Relaxed structures from a DFT study of an O vacancy near the interface of amorphous Al2O3 on amorphous InGa3Zn2O8

They can include metastable forms and reference structures, such as a clean host or a free molecule. Learned potentials proposed many of the starting structures, and made any amorphous part.

A periodic cell (Al104Ga60In20O315Zn40), relaxed in HSE06:
539
Lattice="11 11 0 -11 11 0 0 0 25.3497" pbc="T T T"
Ga -2.623 3.945 0.218
O -3.135 9.358 0.23
O 7.869 9.355 0.23
Ga -2.63 14.931 0.225
O 0.273 9.9 0.281
O 0.283 20.893 0.275
In 2.529 3.889 0.399
In 2.53 14.895 0.408
O -5.388 7.192 0.712
O 5.621 7.187 0.726
Zn -3.473 11.298 0.697
Zn 7.538 11.299 0.692
Zn -7.411 11.68 0.67
Zn 3.584 11.683 0.664
Ga -1.419 9.08 0.934
Ga -5.461 16.226 0.936
Ga 5.542 16.235 0.948
Ga -1.412 20.072 0.929
Ga 3.429 7.328 0.974
Ga 3.447 18.332 0.979
O 3.684 5.462 1.109
O 3.687 16.463 1.12
O -2.052 5.496 1.155
In -0.021 6.188 1.237
O 1.508 7.716 1.173
O -5.215 14.169 1.192
O 5.787 14.179 1.2
O -2.045 16.482 1.15
In -0.017 17.18 1.242
O 1.517 18.706 1.175
O -2.009 2.866 1.591
O -2.019 13.851 1.6
O 0.347 0.991 1.724
Zn -0.063 2.879 1.651
O -7.714 10.122 1.747
O 3.278 10.127 1.741
O 0.343 11.989 1.738
O -8.029 13.302 1.674
O 2.971 13.302 1.675
Zn -0.07 13.876 1.66
Zn -9.555 9.68 1.884
Zn 1.437 9.694 1.89
O 8.993 10.531 2.147
O -2.017 10.534 2.156
O -4.719 11.34 2.195
O 6.291 11.346 2.19
O 0.741 4.48 2.345
O -1.115 7.8 2.341
O -1.113 18.789 2.334
O 0.749 15.472 2.352
Ga -4.948 13.087 2.613
Ga 6.057 13.09 2.615
O 3.931 7.819 2.734
O -5.013 5.509 2.784
Zn -2.685 6.428 2.78
O -7.069 7.817 2.75
O -5.003 16.491 2.767
Zn -2.683 17.4 2.778
O -3.755 8.004 3.105
O 7.258 7.992 3.087
Ga -0.702 11.379 3.141
Ga 10.309 11.378 3.124
Zn -2.326 3.698 3.259
Ga -5.387 7.286 3.313
Ga 5.621 7.274 3.26
Zn -2.315 14.656 3.286
Ga 3.856 9.877 3.446
Ga -7.146 9.878 3.458
In -3.709 10.008 3.485
In 7.302 9.997 3.462
Ga -8.166 13.016 3.458
Ga 2.833 13.012 3.457
O 0.39 9.844 3.61
O 0.386 20.832 3.594
O 0.963 6.731 3.89
O -3.706 13.416 3.939
O 7.308 13.442 3.917
O -6.337 13.53 3.86
O 4.663 13.529 3.865
Zn -6.207 15.569 3.911
Zn 4.782 15.567 3.908
O 0.955 17.718 3.902
Ga -0.27 8.084 3.975
Ga -0.277 19.073 3.969
Ga 1.272 4.819 4.077
O -8.128 11.355 4.142
O 2.881 11.354 4.141
Ga 1.272 15.808 4.091
O -0.969 1.803 4.295
O -2.318 5.244 4.314
Zn 2.823 7.128 4.283
O -0.984 12.817 4.304
O -2.303 16.223 4.313
Zn 2.811 18.128 4.29
O -5.581 9.751 4.397
O 5.431 9.759 4.377
O 1.771 2.953 4.58
O 1.777 13.946 4.588
O 3.114 5.203 4.654
O 3.112 16.202 4.671
O -8.045 8.91 5.016
O 2.974 8.91 5.003
O -2.376 10.65 4.98
O 8.598 10.659 4.976
O -5.867 7.209 5.14
O 5.154 7.196 5.097
Zn -9.396 10.335 5.126
Zn 1.625 10.338 5.141
Ga -2.688 12.497 5.223
Ga 8.32 12.518 5.194
Ga -5.52 13.437 5.569
Ga 5.448 13.443 5.586
O -5.08 15.237 5.616
O 5.895 15.238 5.629
O -0.945 19.017 5.648
O -0.924 8.029 5.661
O 0.535 4.695 5.817
O 0.538 15.68 5.838
Zn -0.288 2.905 5.871
Ga 4.641 8.827 5.923
Zn -0.302 13.898 5.903
Ga -6.395 8.833 5.965
O -4.356 12.139 6.121
O 6.654 12.181 6.113
In -3.195 4.961 6.219
In -3.179 15.96 6.222
Zn 4.837 5.862 6.396
Zn 4.802 16.852 6.409
O -2.235 2.847 6.49
In 2.451 3.86 6.518
O -2.242 13.831 6.514
In 2.439 14.832 6.537
Zn -0.237 6.321 6.608
Zn -0.228 17.326 6.612
In -1.866 9.56 6.738
In 9.143 9.568 6.717
O -6.95 13.424 6.746
O 0.614 21.292 6.728
O 0.669 10.275 6.762
O 4.03 13.391 6.776
O -6.456 10.416 6.999
O 4.574 10.431 6.96
O -3.881 9.166 7.275
O 7.123 9.172 7.277
Ga 6.345 10.817 7.326
Ga -4.69 10.8 7.381
O 0.964 2.491 7.471
O -1.805 5.706 7.469
O 1.354 7.026 7.51
O 0.967 13.453 7.492
O -1.784 16.685 7.475
O 1.345 18.059 7.51
O -4.688 5.995 7.64
O -4.655 16.995 7.631
O 3.663 5.073 7.713
O 4.284 8.025 7.706
O 3.639 16.058 7.737
O -6.764 8.025 7.776
Ga 0.891 8.72 7.813
Zn -9.505 11.624 7.791
Ga 0.88 19.752 7.816
Zn 1.499 11.593 7.87
O -2.091 11.254 8.111
O 8.886 11.262 8.089
O -0.85 8.833 8.497
Ga 4.43 12.842 8.482
Ga -6.552 12.906 8.459
In -2.944 13.195 8.507
In 8.046 13.203 8.473
O -0.87 19.849 8.492
Ga 3.914 9.748 8.6
Zn 2.943 6.701 8.68
Ga -7.125 9.756 8.676
O -4.871 12.142 8.706
O 6.127 12.099 8.703
Zn 2.906 17.685 8.706
In -4.808 7.789 8.791
In 6.2 7.793 8.786
O -7.844 11.716 8.893
Ga -5.53 15.815 8.929
Ga 5.443 15.796 8.924
O -3.878 3.968 9.037
O 2.139 9.358 8.98
O -8.937 9.482 8.968
O 3.163 11.626 8.966
O -3.854 14.978 9.061
Ga 0.374 2.773 9.246
Zn -2.202 5.145 9.254
Ga 0.395 13.691 9.276
Zn -2.184 16.122 9.26
O -1.362 3.213 9.527
O -1.325 14.182 9.565
O 0.27 0.886 9.713
O 5.407 9.614 9.731
O -5.514 9.663 9.651
O 0.325 11.799 9.746
O 4.493 14.249 9.652
O -6.497 14.289 9.659
O 1.633 3.986 9.835
Ga -1.389 10.943 9.829
Ga 9.61 10.94 9.798
O -6.127 6.263 9.945
O 4.88 6.295 9.909
O -3.175 7.203 9.949
Ga -1.478 7.892 9.942
O 1.623 14.921 9.883
Ga -1.475 18.886 9.937
O -3.184 18.247 9.96
O -0.802 6.252 10.319
O -0.827 17.232 10.311
Zn -9.056 11.06 10.385
Zn 1.943 10.723 10.483
Zn -4.703 11.228 10.577
Zn 6.304 11.195 10.559
O -2.781 12.018 10.574
O 8.218 11.995 10.572
O 2.345 6.971 10.734
O 2.236 17.874 10.709
Ga 3.092 3.361 10.832
Ga 3.105 14.314 10.845
O -1.279 9.463 11.006
O -1.223 20.467 10.993
In 0.861 5.481 11.194
In 0.774 16.378 11.221
O -8.025 9.817 11.388
O 2.463 12.711 11.528
O -8.551 12.778 11.543
In -1.857 2.604 11.658
Ga 4.202 6.517 11.658
In -1.859 13.613 11.697
Zn -3.333 17.315 11.746
Ga 4.332 17.386 11.726
Zn -3.25 6.307 11.766
Ga 2.164 8.608 11.89
Ga 2.192 19.3 11.94
O -0.023 3.577 11.964
O 3.485 4.724 12.028
O 3.549 15.646 12.048
O -2.807 4.462 12.148
O -5.677 12.03 12.066
O 5.314 12 12.053
O -0.01 14.516 12.085
O -2.819 15.487 12.132
O 5.919 7.003 12.345
O -5.005 6.945 12.378
Zn 3.622 11.279 12.506
Zn -7.306 11.158 12.573
O -0.69 1.129 12.836
Ga 1.096 1.571 12.84
O -0.726 12.041 12.817
Ga 1.039 12.532 12.767
Ga -1.194 20.074 12.845
Ga -1.192 9.087 12.868
O -2.585 18.857 12.936
O 3.432 7.685 12.986
O -2.564 7.843 12.971
O 0.566 8.332 12.989
O 3.466 18.474 13.029
O 0.595 19.307 12.981
O 0.656 5.652 13.293
O 0.678 16.628 13.306
Ga 6.191 12.838 13.412
Ga -4.816 12.876 13.412
Ga -4.323 8.25 13.532
Ga 6.658 8.279 13.501
O 1.993 11.034 13.501
O -9.018 11.096 13.55
O -2.973 13.12 13.607
O 8.031 13.111 13.611
Al 0.055 4.07 13.677
Zn 4.145 4.22 13.736
O -5.005 14.685 13.669
O 5.994 14.65 13.671
Al -3.183 4.084 13.835
O -4.478 10.044 13.79
O 6.554 10.075 13.785
Al -3.174 15.112 13.823
Zn 4.137 15.16 13.784
Al 0.157 15.048 13.863
O 1.364 13.754 14.041
O 1.288 2.882 14.078
Al 0.718 7.081 14.261
Al 0.711 18.055 14.275
O 9.709 10.034 14.409
O -1.308 10.023 14.453
O -1.453 4.047 14.591
Ga -1.565 11.942 14.582
Ga 9.454 11.961 14.579
O -1.473 15.028 14.588
O -3.508 5.602 14.796
Al 3.735 7.556 14.804
O -3.504 16.632 14.778
Al -7.264 7.511 14.86
O 4.214 5.761 14.991
O 4.204 16.714 15.04
O -5.223 7.618 15.107
O 5.784 7.65 15.092
O -7.613 9.32 15.112
O 3.404 9.337 15.139
O -5.491 12.38 15.115
O 5.523 12.37 15.125
Al -8.966 10.501 15.185
Al 2.041 10.485 15.163
O 2.101 6.825 15.268
O -0.657 7.286 15.317
Al -4.538 10.856 15.323
Al 6.492 10.858 15.332
O 2.085 17.817 15.296
O -0.676 18.299 15.297
O 3.316 3.476 15.486
O 3.314 14.439 15.513
Al -5.119 5.803 15.643
Al -5.118 16.829 15.617
Al -2.216 6.498 15.72
Al -2.233 17.517 15.731
Al 1.473 2.547 15.848
Al 1.499 13.516 15.818
O 0.839 15.296 15.841
O -0.442 1.924 15.885
Al 2.57 5.161 15.877
Al -1.019 8.994 15.943
O -2.946 11.399 15.902
O 8.09 11.388 15.911
O -0.451 12.916 15.876
Al 2.54 16.135 15.86
Al -1.032 20.014 15.91
O 0.707 9.667 16.037
O 0.682 20.685 16.047
O 0.879 4.304 16.128
O -2.699 8.217 16.104
O -8.677 11.999 16.052
O 2.324 11.966 16.053
O -2.7 19.244 16.105
Al -6.195 13.731 16.157
Al 4.819 13.711 16.174
Al -1.123 3.589 16.393
Al -1.159 14.576 16.375
O -5.238 9.807 16.531
O 5.778 9.827 16.538
O 5.853 15.136 16.488
O -5.153 15.16 16.466
Al -4.367 8.226 16.743
Al 6.625 8.237 16.742
Al -6.903 9.365 16.757
Al 4.116 9.378 16.772
O -2.841 2.888 16.946
O -1.958 5.198 16.926
O -1.96 16.199 16.92
O -6.925 7.648 17.005
O 4.128 7.669 17.037
O -2.853 13.891 16.96
O -4.266 6.385 17.182
O -4.249 17.396 17.163
Al -3.618 4.433 17.36
Al -3.632 15.446 17.35
Al -2.963 12.227 17.471
Al 8.058 12.23 17.477
O 2.71 5.337 17.619
O -8.073 10.22 17.628
O 2.63 16.303 17.605
O 2.951 10.219 17.663
O -6.607 12.974 17.658
O 4.39 12.958 17.669
O 1.624 2.553 17.813
Al 1.202 9.638 17.772
O 1.623 13.587 17.765
Al 1.176 20.639 17.784
Al 2.764 12.045 17.921
Al -8.238 12.051 17.919
O -0.722 9.133 18.105
Al 2.915 17.976 18.143
O -0.724 20.132 18.138
O -0.616 3.481 18.218
Al 1.256 4.37 18.223
Al 2.955 7.002 18.161
O 1.489 7.976 18.236
O -0.593 14.493 18.187
O 1.472 18.972 18.235
O -4.381 11.627 18.331
O 6.63 11.639 18.335
Al 1.265 15.347 18.356
O -4.078 8.544 18.472
O 6.925 8.55 18.472
O -1.552 11.836 18.468
O 9.451 11.838 18.491
Al 0.008 12.823 18.524
Al 0.015 1.829 18.565
O 0.201 5.757 18.574
O -10.031 11.22 18.608
O 0.979 11.233 18.577
O 0.203 16.748 18.6
Al -3.663 6.842 18.934
Al -3.667 17.849 18.93
Al -1.442 5.076 18.957
Al -0.16 7.452 18.954
Al -1.456 16.079 18.95
Al -0.171 18.457 18.962
O -3.405 4.798 19.082
O -1.919 6.882 19.089
O -3.411 15.801 19.073
O -1.923 17.879 19.082
Al -5.773 12.568 19.203
Al 5.228 12.569 19.215
Al -1.447 10.271 19.333
Al -4.537 10.071 19.395
Al 6.47 10.081 19.389
Al 9.553 10.274 19.353
O -6.204 9.37 19.629
O 4.814 9.377 19.648
O -7.503 11.946 19.657
O 3.486 11.955 19.674
O 3.553 6.829 19.79
O 3.545 17.799 19.763
O 1.953 4.277 20.033
O -4.952 6.452 20.096
O 6.049 6.454 20.093
O -4.945 13.923 20.13
O 6.052 13.927 20.135
O 1.971 15.256 20.072
O -2.94 10.1 20.213
O 8.054 10.093 20.226
O 0.565 12.918 20.238
O 0.556 1.905 20.277
Al -9.934 11.16 20.492
Al 1.077 11.17 20.468
Al -4.772 15.712 20.523
Al 6.235 15.713 20.526
Al -6.01 7.847 20.616
Al 4.995 7.85 20.634
O -8.811 9.754 20.597
O 2.19 9.76 20.59
O -5.193 11.474 20.62
O 5.809 11.482 20.625
O -1.129 4.719 20.68
O 0.279 7.511 20.673
Al -7.136 10.485 20.665
Al 3.866 10.484 20.674
O -1.136 15.712 20.674
O 0.27 18.508 20.68
Al 3.019 5.501 20.796
O -0.469 10.345 20.765
Al 3.03 16.505 20.82
O -0.479 21.338 20.791
Al 1.402 3.07 21.217
Al 1.394 14.042 21.247
O 4.448 4.608 21.381
O 4.453 15.609 21.394
Al 0.139 5.839 21.527
Al 1.821 8.159 21.526
Al -4.338 12.828 21.475
Al 6.663 12.834 21.481
Al 0.126 16.837 21.527
Al 1.811 19.157 21.531
O -4.667 8.627 21.571
O 6.336 8.605 21.606
O 1.895 6.266 21.917
O -7.321 8.197 21.873
O 3.682 8.226 21.885
Al -3.297 9.587 21.874
Al 7.7 9.579 21.887
O 1.883 17.256 21.92
O -3.728 4.888 22.033
O -2.663 13.355 21.975
O 8.337 13.356 21.98
O -3.732 15.885 22.031
Al -2.039 4.23 22.145
Al -2.044 15.224 22.146
O -8.233 13.456 22.237
O -9.905 11.393 22.288
O 1.094 11.422 22.264
O 2.769 13.46 22.258
O 0.514 4.005 22.387
O 0.492 14.987 22.392
O -6.999 10.94 22.472
O 4.004 10.945 22.48
Al -0.284 10.189 22.58
Al -6.784 14.39 22.648
Al -0.288 21.177 22.599
O -1.814 9.067 22.705
Al 4.22 14.393 22.66
O -1.818 20.059 22.722
O -1.123 6.049 22.766
O -3.803 11.105 22.84
O 7.196 11.102 22.849
O -5.294 13.454 22.839
O 5.71 13.459 22.846
O -1.133 17.038 22.766
O 0.902 8.842 23.033
Al -8.432 11.833 23.034
Al 2.566 11.83 23.037
O 0.899 19.822 23.038
Al -4.345 5.775 23.443
O -5.912 6.406 23.431
O 5.085 6.408 23.439
Al -4.348 16.774 23.441
Al -1.669 7.488 23.54
Al -6.707 7.922 23.473
Al 4.293 7.927 23.479
Al -5.535 10.812 23.503
Al 5.466 10.812 23.514
Al -2.476 12.362 23.458
Al 8.524 12.36 23.46
Al -1.672 18.477 23.548
O -1.671 3.789 23.939
O -0.972 11.48 23.866
O 10.024 11.477 23.877
O -1.68 14.778 23.943
O -3.34 7.122 24.025
O -3.341 18.113 24.035
Al 0.096 3.977 24.058
O -5.533 9.151 24.126
O 5.464 9.154 24.145
Al 0.085 14.969 24.067
O -6.892 14.479 24.409
O 4.112 14.485 24.42
O 2.961 8.033 24.632
O 2.967 19.03 24.633
O -8.842 11.562 24.69
O 2.147 11.556 24.688
O -4.299 4.595 24.833
Al 1.125 8.401 24.775
Al -5.235 13.583 24.76
Al 5.768 13.589 24.769
O -4.303 15.588 24.828
Al 1.13 19.388 24.778
O -5.825 11.855 24.895
O 5.173 11.862 24.9
O -3.417 12.903 24.863
O 7.585 12.907 24.865
O 0.972 5.152 25.015
O -0.661 7.713 24.988
O 0.971 16.146 25.014
O -0.657 18.702 24.991
O 0.567 2.599 25.058
Al -4.349 8.195 25.052
Al 6.653 8.191 25.058
O 0.557 13.594 25.069
Al 0.446 0.753 25.211
Al 0.438 11.753 25.219
